Relaxed structures from a DFT study of Si2 adsorbed on Si-terminated NiSi2(111)

They can include metastable forms and reference structures, such as a clean host or a free molecule. Learned potentials proposed many of the starting structures, and made any amorphous part.

A slab (Ni36Si74), relaxed in rev-vdW-DF2 with the first 54 atoms held:
110
Lattice="11.5344 0 0 -5.7672 9.9891 0 0 0 27.5" pbc="T T F"
Si 0 2.22 6
Si 3.845 2.22 6
Si 7.69 2.22 6
Si -1.922 5.55 6
Si 1.922 5.55 6
Si 5.767 5.55 6
Si -3.845 8.879 6
Si 0 8.879 6
Si 3.845 8.879 6
Ni 1.922 1.11 6.785
Ni 5.767 1.11 6.785
Ni 9.612 1.11 6.785
Ni 0 4.44 6.785
Ni 3.845 4.44 6.785
Ni 7.69 4.44 6.785
Ni -1.922 7.769 6.785
Ni 1.922 7.769 6.785
Ni 5.767 7.769 6.785
Si 0 0 7.57
Si 3.845 0 7.57
Si 7.69 0 7.57
Si -1.922 3.33 7.57
Si 1.922 3.33 7.57
Si 5.767 3.33 7.57
Si -3.845 6.659 7.57
Si 0 6.659 7.57
Si 3.845 6.659 7.57
Si 1.922 1.11 9.139
Si 5.767 1.11 9.139
Si 9.612 1.11 9.139
Si 0 4.44 9.139
Si 3.845 4.44 9.139
Si 7.69 4.44 9.139
Si -1.922 7.769 9.139
Si 1.922 7.769 9.139
Si 5.767 7.769 9.139
Ni 0 0 9.924
Ni 3.845 0 9.924
Ni 7.69 0 9.924
Ni -1.922 3.33 9.924
Ni 1.922 3.33 9.924
Ni 5.767 3.33 9.924
Ni -3.845 6.659 9.924
Ni 0 6.659 9.924
Ni 3.845 6.659 9.924
Si 0 2.22 10.709
Si 3.845 2.22 10.709
Si 7.69 2.22 10.709
Si -1.922 5.55 10.709
Si 1.922 5.55 10.709
Si 5.767 5.55 10.709
Si -3.845 8.879 10.709
Si 0 8.879 10.709
Si 3.845 8.879 10.709
Si -1.885 3.305 12.273
Si 1.955 3.311 12.28
Si 5.792 3.306 12.277
Si -3.815 6.649 12.272
Si 0.044 6.645 12.269
Si 3.864 6.651 12.273
Si -5.731 9.973 12.279
Si -1.887 9.968 12.28
Si 1.956 9.951 12.274
Ni 7.724 2.168 13.034
Ni -1.868 5.541 13.03
Ni 5.776 5.543 13.033
Ni 0.034 2.205 13.063
Ni 3.877 2.195 13.069
Ni 1.955 5.53 13.078
Ni -3.806 8.859 13.062
Ni 0.037 8.852 13.077
Ni 3.886 8.862 13.088
Si 7.724 4.417 13.702
Si 1.954 1.086 13.867
Si 5.805 1.084 13.858
Si 9.655 1.094 13.881
Si 0.03 4.421 13.87
Si 3.881 4.417 13.858
Si -1.886 7.74 13.869
Si 1.963 7.75 13.885
Si 5.814 7.746 13.882
Si 7.753 2.147 15.417
Si -1.882 5.507 15.41
Si 5.796 5.542 15.416
Si 0.07 2.187 15.456
Si 3.901 2.186 15.466
Si 1.959 5.521 15.47
Si 0.049 8.827 15.469
Si -3.78 8.859 15.453
Si 3.909 8.851 15.484
Ni 7.699 4.377 15.915
Ni 1.983 1.08 16.17
Ni 5.825 1.057 16.154
Ni 9.682 1.099 16.197
Ni 0.024 4.405 16.178
Ni 3.887 4.417 16.155
Ni -1.883 7.707 16.177
Ni 1.984 7.738 16.189
Ni 5.851 7.737 16.197
Si 1.959 3.304 16.916
Si 5.847 3.308 16.895
Si 0.05 6.622 16.921
Si 3.918 6.625 16.93
Si -1.872 9.935 16.915
Si -5.702 9.961 16.913
Si 1.985 9.969 16.93
Si 9.598 3.341 16.985
Si 7.75 6.544 16.984
Si 7.874 4.486 18.305
Si 5.963 3.424 19.228

A slab (Ni36Si74), relaxed in rev-vdW-DF2 with the first 54 atoms held:
110
Lattice="11.5344 0 0 -5.7672 9.9891 0 0 0 27.5" pbc="T T F"
Si 0 2.22 6
Si 3.845 2.22 6
Si 7.69 2.22 6
Si -1.922 5.55 6
Si 1.922 5.55 6
Si 5.767 5.55 6
Si -3.845 8.879 6
Si 0 8.879 6
Si 3.845 8.879 6
Ni 1.922 1.11 6.785
Ni 5.767 1.11 6.785
Ni 9.612 1.11 6.785
Ni 0 4.44 6.785
Ni 3.845 4.44 6.785
Ni 7.69 4.44 6.785
Ni -1.922 7.769 6.785
Ni 1.922 7.769 6.785
Ni 5.767 7.769 6.785
Si 0 0 7.57
Si 3.845 0 7.57
Si 7.69 0 7.57
Si -1.922 3.33 7.57
Si 1.922 3.33 7.57
Si 5.767 3.33 7.57
Si -3.845 6.659 7.57
Si 0 6.659 7.57
Si 3.845 6.659 7.57
Si 1.922 1.11 9.139
Si 5.767 1.11 9.139
Si 9.612 1.11 9.139
Si 0 4.44 9.139
Si 3.845 4.44 9.139
Si 7.69 4.44 9.139
Si -1.922 7.769 9.139
Si 1.922 7.769 9.139
Si 5.767 7.769 9.139
Ni 0 0 9.924
Ni 3.845 0 9.924
Ni 7.69 0 9.924
Ni -1.922 3.33 9.924
Ni 1.922 3.33 9.924
Ni 5.767 3.33 9.924
Ni -3.845 6.659 9.924
Ni 0 6.659 9.924
Ni 3.845 6.659 9.924
Si 0 2.22 10.709
Si 3.845 2.22 10.709
Si 7.69 2.22 10.709
Si -1.922 5.55 10.709
Si 1.922 5.55 10.709
Si 5.767 5.55 10.709
Si -3.845 8.879 10.709
Si 0 8.879 10.709
Si 3.845 8.879 10.709
Si -1.893 3.311 12.28
Si 1.954 3.308 12.271
Si 5.791 3.317 12.273
Si -3.809 6.646 12.275
Si 0.029 6.643 12.273
Si 3.876 6.642 12.272
Si -5.728 9.969 12.277
Si -1.891 9.972 12.278
Si 1.957 9.961 12.275
Ni 7.71 2.194 13.037
Ni 1.954 5.529 13.039
Ni 0.035 2.197 13.059
Ni 3.879 2.206 13.069
Ni -1.89 5.533 13.063
Ni 5.8 5.54 13.066
Ni -3.809 8.858 13.077
Ni 0.039 8.86 13.069
Ni 3.889 8.853 13.068
Si 9.639 1.092 13.82
Si 7.723 4.41 13.819
Si 1.962 1.094 13.867
Si 5.8 1.09 13.863
Si 0.049 4.424 13.851
Si 3.874 4.43 13.861
Si 1.965 7.738 13.859
Si -1.877 7.75 13.867
Si 5.811 7.751 13.884
Si 0.058 2.218 15.438
Si 7.734 2.181 15.421
Si -1.84 5.51 15.442
Si 1.954 5.509 15.427
Si 5.816 5.52 15.445
Si 3.903 8.838 15.448
Si 3.898 2.208 15.455
Si 0.071 8.843 15.457
Si -3.782 8.851 15.471
Ni 9.664 1.088 16.096
Ni 7.754 4.398 16.094
Ni 1.984 1.096 16.179
Ni 5.817 1.079 16.165
Ni 0.052 4.407 16.165
Ni 3.882 4.427 16.155
Ni -1.844 7.739 16.177
Ni 1.985 7.718 16.154
Ni 5.837 7.738 16.2
Si 0.057 0.047 16.913
Si -1.882 3.29 16.886
Si 1.979 3.321 16.921
Si 5.826 3.317 16.907
Si -3.711 6.592 16.914
Si 0.076 6.624 16.924
Si -1.866 9.963 16.901
Si 1.991 9.958 16.905
Si 3.922 6.644 17.077
Si 6.095 6.545 18.526
Si 4.963 8.536 18.525

A slab (Ni36Si74), relaxed in rev-vdW-DF2 with the first 54 atoms held:
110
Lattice="11.5344 0 0 -5.7672 9.9891 0 0 0 27.5" pbc="T T F"
Si 0 2.22 6
Si 3.845 2.22 6
Si 7.69 2.22 6
Si -1.922 5.55 6
Si 1.922 5.55 6
Si 5.767 5.55 6
Si -3.845 8.879 6
Si 0 8.879 6
Si 3.845 8.879 6
Ni 1.922 1.11 6.785
Ni 5.767 1.11 6.785
Ni 9.612 1.11 6.785
Ni 0 4.44 6.785
Ni 3.845 4.44 6.785
Ni 7.69 4.44 6.785
Ni -1.922 7.769 6.785
Ni 1.922 7.769 6.785
Ni 5.767 7.769 6.785
Si 0 0 7.57
Si 3.845 0 7.57
Si 7.69 0 7.57
Si -1.922 3.33 7.57
Si 1.922 3.33 7.57
Si 5.767 3.33 7.57
Si -3.845 6.659 7.57
Si 0 6.659 7.57
Si 3.845 6.659 7.57
Si 1.922 1.11 9.139
Si 5.767 1.11 9.139
Si 9.612 1.11 9.139
Si 0 4.44 9.139
Si 3.845 4.44 9.139
Si 7.69 4.44 9.139
Si -1.922 7.769 9.139
Si 1.922 7.769 9.139
Si 5.767 7.769 9.139
Ni 0 0 9.924
Ni 3.845 0 9.924
Ni 7.69 0 9.924
Ni -1.922 3.33 9.924
Ni 1.922 3.33 9.924
Ni 5.767 3.33 9.924
Ni -3.845 6.659 9.924
Ni 0 6.659 9.924
Ni 3.845 6.659 9.924
Si 0 2.22 10.709
Si 3.845 2.22 10.709
Si 7.69 2.22 10.709
Si -1.922 5.55 10.709
Si 1.922 5.55 10.709
Si 5.767 5.55 10.709
Si -3.845 8.879 10.709
Si 0 8.879 10.709
Si 3.845 8.879 10.709
Si -1.905 3.315 12.274
Si 1.963 3.314 12.272
Si 5.795 3.286 12.289
Si -3.837 6.649 12.275
Si 0.03 6.659 12.271
Si 3.895 6.651 12.273
Si -5.738 9.971 12.268
Si -1.894 9.967 12.281
Si 1.954 9.968 12.28
Ni 0.03 2.195 13.023
Ni -1.92 5.558 13.023
Ni 1.982 5.555 13.021
Ni 3.858 2.187 13.08
Ni 7.738 2.186 13.079
Ni 5.797 5.497 13.076
Ni -3.825 8.873 13.083
Ni 0.032 8.862 13.074
Ni 3.886 8.874 13.084
Si 0.031 4.454 13.709
Si 1.933 1.098 13.917
Si 5.801 1.095 13.877
Si 9.666 1.097 13.921
Si 3.86 4.405 13.881
Si 7.739 4.405 13.882
Si 5.798 7.72 13.856
Si -1.894 7.76 13.863
Si 1.959 7.76 13.862
Si 0.048 2.258 15.369
Si -1.894 5.56 15.398
Si 1.993 5.56 15.396
Si 3.861 2.157 15.486
Si 7.769 2.16 15.483
Si 5.813 5.437 15.464
Si -3.808 8.855 15.468
Si 0.045 8.86 15.471
Si 3.901 8.857 15.467
Ni 0.049 4.47 15.922
Ni 5.812 7.617 16.149
Ni 5.815 1.075 16.171
Ni 3.855 4.366 16.198
Ni 7.773 4.37 16.197
Ni -1.888 7.769 16.172
Ni 1.981 7.768 16.172
Ni 1.872 1.123 16.268
Ni 9.758 1.127 16.273
Si 5.813 3.289 16.928
Si -3.766 6.591 16.918
Si 3.854 6.588 16.917
Si -1.894 9.98 16.943
Si 1.987 9.981 16.936
Si 0.046 6.632 16.967
Si 5.813 9.68 16.984
Si -1.751 3.417 17.063
Si 1.841 3.413 17.063
Si 0.05 1.657 18.147
Si 0.046 4.564 18.383

A slab (Ni36Si74), relaxed in rev-vdW-DF2 with the first 54 atoms held:
110
Lattice="11.5344 0 0 -5.7672 9.9891 0 0 0 27.5" pbc="T T F"
Si 0 2.22 6
Si 3.845 2.22 6
Si 7.69 2.22 6
Si -1.922 5.55 6
Si 1.922 5.55 6
Si 5.767 5.55 6
Si -3.845 8.879 6
Si 0 8.879 6
Si 3.845 8.879 6
Ni 1.922 1.11 6.785
Ni 5.767 1.11 6.785
Ni 9.612 1.11 6.785
Ni 0 4.44 6.785
Ni 3.845 4.44 6.785
Ni 7.69 4.44 6.785
Ni -1.922 7.769 6.785
Ni 1.922 7.769 6.785
Ni 5.767 7.769 6.785
Si 0 0 7.57
Si 3.845 0 7.57
Si 7.69 0 7.57
Si -1.922 3.33 7.57
Si 1.922 3.33 7.57
Si 5.767 3.33 7.57
Si -3.845 6.659 7.57
Si 0 6.659 7.57
Si 3.845 6.659 7.57
Si 1.922 1.11 9.139
Si 5.767 1.11 9.139
Si 9.612 1.11 9.139
Si 0 4.44 9.139
Si 3.845 4.44 9.139
Si 7.69 4.44 9.139
Si -1.922 7.769 9.139
Si 1.922 7.769 9.139
Si 5.767 7.769 9.139
Ni 0 0 9.924
Ni 3.845 0 9.924
Ni 7.69 0 9.924
Ni -1.922 3.33 9.924
Ni 1.922 3.33 9.924
Ni 5.767 3.33 9.924
Ni -3.845 6.659 9.924
Ni 0 6.659 9.924
Ni 3.845 6.659 9.924
Si 0 2.22 10.709
Si 3.845 2.22 10.709
Si 7.69 2.22 10.709
Si -1.922 5.55 10.709
Si 1.922 5.55 10.709
Si 5.767 5.55 10.709
Si -3.845 8.879 10.709
Si 0 8.879 10.709
Si 3.845 8.879 10.709
Si -1.892 3.312 12.272
Si 1.956 3.311 12.272
Si 5.794 3.319 12.277
Si -3.822 6.641 12.277
Si 0.029 6.632 12.273
Si 3.874 6.642 12.28
Si -5.735 9.969 12.272
Si -1.89 9.97 12.278
Si 1.96 9.979 12.273
Ni 0.033 2.2 13.042
Ni 0.046 8.853 13.035
Ni 3.88 2.202 13.06
Ni 7.724 2.214 13.067
Ni -1.899 5.524 13.066
Ni 1.949 5.527 13.067
Ni 5.799 5.532 13.077
Ni -3.812 8.858 13.061
Ni 3.876 8.867 13.066
Si 5.805 1.081 13.822
Si -1.878 7.752 13.821
Si 1.948 1.096 13.851
Si 9.651 1.101 13.859
Si 0.027 4.409 13.86
Si 3.873 4.419 13.868
Si 7.718 4.425 13.886
Si 1.958 7.748 13.859
Si 5.798 7.756 13.866
Si 0.072 2.177 15.433
Si 3.868 2.183 15.439
Si 7.747 2.198 15.446
Si -1.872 5.513 15.445
Si 0.061 8.845 15.419
Si -3.803 8.878 15.439
Si 1.954 5.512 15.456
Si 5.808 5.526 15.471
Si 3.89 8.87 15.454
Ni 5.811 1.074 16.097
Ni -1.869 7.751 16.096
Ni 1.978 1.077 16.165
Ni 9.677 1.099 16.152
Ni 0.042 4.386 16.153
Ni 3.872 4.412 16.178
Ni 7.729 4.421 16.199
Ni 1.976 7.737 16.16
Ni 5.801 7.761 16.176
Si 1.95 3.296 16.927
Si 5.742 3.27 16.914
Si 0.032 6.627 16.905
Si 3.89 6.633 16.901
Si -3.81 6.717 16.912
Si -5.726 9.982 16.925
Si -1.859 9.954 16.878
Si 1.966 9.974 16.904
Si -1.903 3.317 17.077
Si 7.469 3.26 18.526
Si -2.92 5.243 18.524

A slab (Ni36Si74), relaxed in rev-vdW-DF2 with the first 54 atoms held:
110
Lattice="11.5344 0 0 -5.7672 9.9891 0 0 0 27.5" pbc="T T F"
Si 0 2.22 6
Si 3.845 2.22 6
Si 7.69 2.22 6
Si -1.922 5.55 6
Si 1.922 5.55 6
Si 5.767 5.55 6
Si -3.845 8.879 6
Si 0 8.879 6
Si 3.845 8.879 6
Ni 1.922 1.11 6.785
Ni 5.767 1.11 6.785
Ni 9.612 1.11 6.785
Ni 0 4.44 6.785
Ni 3.845 4.44 6.785
Ni 7.69 4.44 6.785
Ni -1.922 7.769 6.785
Ni 1.922 7.769 6.785
Ni 5.767 7.769 6.785
Si 0 0 7.57
Si 3.845 0 7.57
Si 7.69 0 7.57
Si -1.922 3.33 7.57
Si 1.922 3.33 7.57
Si 5.767 3.33 7.57
Si -3.845 6.659 7.57
Si 0 6.659 7.57
Si 3.845 6.659 7.57
Si 1.922 1.11 9.139
Si 5.767 1.11 9.139
Si 9.612 1.11 9.139
Si 0 4.44 9.139
Si 3.845 4.44 9.139
Si 7.69 4.44 9.139
Si -1.922 7.769 9.139
Si 1.922 7.769 9.139
Si 5.767 7.769 9.139
Ni 0 0 9.924
Ni 3.845 0 9.924
Ni 7.69 0 9.924
Ni -1.922 3.33 9.924
Ni 1.922 3.33 9.924
Ni 5.767 3.33 9.924
Ni -3.845 6.659 9.924
Ni 0 6.659 9.924
Ni 3.845 6.659 9.924
Si 0 2.22 10.709
Si 3.845 2.22 10.709
Si 7.69 2.22 10.709
Si -1.922 5.55 10.709
Si 1.922 5.55 10.709
Si 5.767 5.55 10.709
Si -3.845 8.879 10.709
Si 0 8.879 10.709
Si 3.845 8.879 10.709
Si -1.897 3.324 12.287
Si 1.955 3.311 12.272
Si 5.78 3.322 12.279
Si -3.813 6.641 12.289
Si 0.018 6.64 12.287
Si 3.881 6.623 12.273
Si -5.717 9.976 12.273
Si -1.91 9.982 12.279
Si 1.945 9.976 12.277
Ni 0.041 2.212 13.047
Ni 7.693 2.219 13.029
Ni 1.95 5.518 13.047
Ni 3.904 8.845 12.998
Ni 0.002 8.877 13.029
Ni 3.869 2.205 13.085
Ni -1.895 5.534 13.074
Ni 5.801 5.534 13.085
Ni -3.814 8.858 13.085
Si 9.633 1.086 13.751
Si 1.954 7.764 13.751
Si 1.945 1.093 13.901
Si 5.793 1.095 13.892
Si 0.032 4.421 13.892
Si 3.87 4.428 13.901
Si 7.722 4.416 13.905
Si -1.885 7.753 13.905
Si 5.796 7.753 13.911
Si 0.04 2.188 15.45
Si 7.726 2.205 15.431
Si 1.97 5.532 15.45
Si 3.94 8.824 15.386
Si 0.03 8.855 15.431
Si 3.887 2.195 15.491
Si -1.869 5.518 15.49
Si 5.833 5.52 15.499
Si -3.787 8.836 15.499
Ni 9.62 1.039 15.961
Ni 1.988 7.798 15.962
Ni 1.955 1.072 16.208
Ni 5.827 1.076 16.209
Ni 0.046 4.413 16.201
Ni 3.893 4.43 16.208
Ni 7.761 4.399 16.211
Ni -1.852 7.728 16.211
Ni 5.814 7.742 16.239
Si 1.956 3.31 16.939
Si 5.822 3.302 16.937
Si -1.871 9.955 16.937
Si 11.475 0.008 17.046
Si 9.663 3.203 17.038
Si -3.791 6.628 16.954
Si 0.135 6.679 17.038
Si 3.808 6.707 17.045
Si 1.998 9.946 17.153
Si 9.675 1.087 18.405
Si 1.975 7.726 18.405

A slab (Ni36Si74), relaxed in rev-vdW-DF2 with the first 54 atoms held:
110
Lattice="11.5344 0 0 -5.7672 9.9891 0 0 0 27.5" pbc="T T F"
Si 0 2.22 6
Si 3.845 2.22 6
Si 7.69 2.22 6
Si -1.922 5.55 6
Si 1.922 5.55 6
Si 5.767 5.55 6
Si -3.845 8.879 6
Si 0 8.879 6
Si 3.845 8.879 6
Ni 1.922 1.11 6.785
Ni 5.767 1.11 6.785
Ni 9.612 1.11 6.785
Ni 0 4.44 6.785
Ni 3.845 4.44 6.785
Ni 7.69 4.44 6.785
Ni -1.922 7.769 6.785
Ni 1.922 7.769 6.785
Ni 5.767 7.769 6.785
Si 0 0 7.57
Si 3.845 0 7.57
Si 7.69 0 7.57
Si -1.922 3.33 7.57
Si 1.922 3.33 7.57
Si 5.767 3.33 7.57
Si -3.845 6.659 7.57
Si 0 6.659 7.57
Si 3.845 6.659 7.57
Si 1.922 1.11 9.139
Si 5.767 1.11 9.139
Si 9.612 1.11 9.139
Si 0 4.44 9.139
Si 3.845 4.44 9.139
Si 7.69 4.44 9.139
Si -1.922 7.769 9.139
Si 1.922 7.769 9.139
Si 5.767 7.769 9.139
Ni 0 0 9.924
Ni 3.845 0 9.924
Ni 7.69 0 9.924
Ni -1.922 3.33 9.924
Ni 1.922 3.33 9.924
Ni 5.767 3.33 9.924
Ni -3.845 6.659 9.924
Ni 0 6.659 9.924
Ni 3.845 6.659 9.924
Si 0 2.22 10.709
Si 3.845 2.22 10.709
Si 7.69 2.22 10.709
Si -1.922 5.55 10.709
Si 1.922 5.55 10.709
Si 5.767 5.55 10.709
Si -3.845 8.879 10.709
Si 0 8.879 10.709
Si 3.845 8.879 10.709
Si -1.871 3.321 12.273
Si 1.93 3.319 12.275
Si 5.797 3.329 12.271
Si -3.813 6.638 12.28
Si 0.029 6.642 12.268
Si 3.874 6.637 12.281
Si -5.739 9.945 12.289
Si -1.905 9.974 12.274
Si 1.963 9.973 12.272
Ni 3.848 2.228 13.023
Ni 7.75 2.226 13.021
Ni 0.03 8.855 13.023
Ni 0.03 2.167 13.076
Ni -1.88 5.544 13.084
Ni 1.942 5.543 13.083
Ni 5.799 5.532 13.074
Ni -3.796 8.845 13.079
Ni 3.858 8.846 13.08
Si 5.799 1.124 13.709
Si 1.972 1.075 13.882
Si 9.628 1.075 13.881
Si 0.031 4.39 13.857
Si 3.873 4.431 13.862
Si 7.727 4.43 13.862
Si -1.868 7.756 13.921
Si 1.933 7.757 13.917
Si 5.801 7.754 13.877
Si 3.874 2.23 15.399
Si 7.761 2.23 15.396
Si 0.049 8.916 15.369
Si 0.047 2.107 15.465
Si -1.866 5.527 15.467
Si 1.96 5.525 15.468
Si 5.814 5.529 15.471
Si -3.765 8.819 15.483
Si 3.862 8.817 15.486
Ni 5.818 1.14 15.922
Ni 0.046 4.287 16.15
Ni 2.007 1.039 16.198
Ni 9.623 1.036 16.198
Ni 3.88 4.439 16.172
Ni 7.749 4.438 16.172
Ni 5.816 7.734 16.171
Ni -1.776 7.786 16.273
Ni 1.874 7.782 16.268
Si 2.003 3.26 16.918
Si 9.622 3.258 16.918
Si -3.78 6.651 16.936
Si 3.874 6.65 16.942
Si -5.721 9.948 16.928
Si 5.814 3.302 16.966
Si 0.046 6.351 16.981
Si 4.018 0.086 17.064
Si 7.609 0.084 17.064
Si 0.052 8.313 18.151
Si 5.813 1.236 18.383
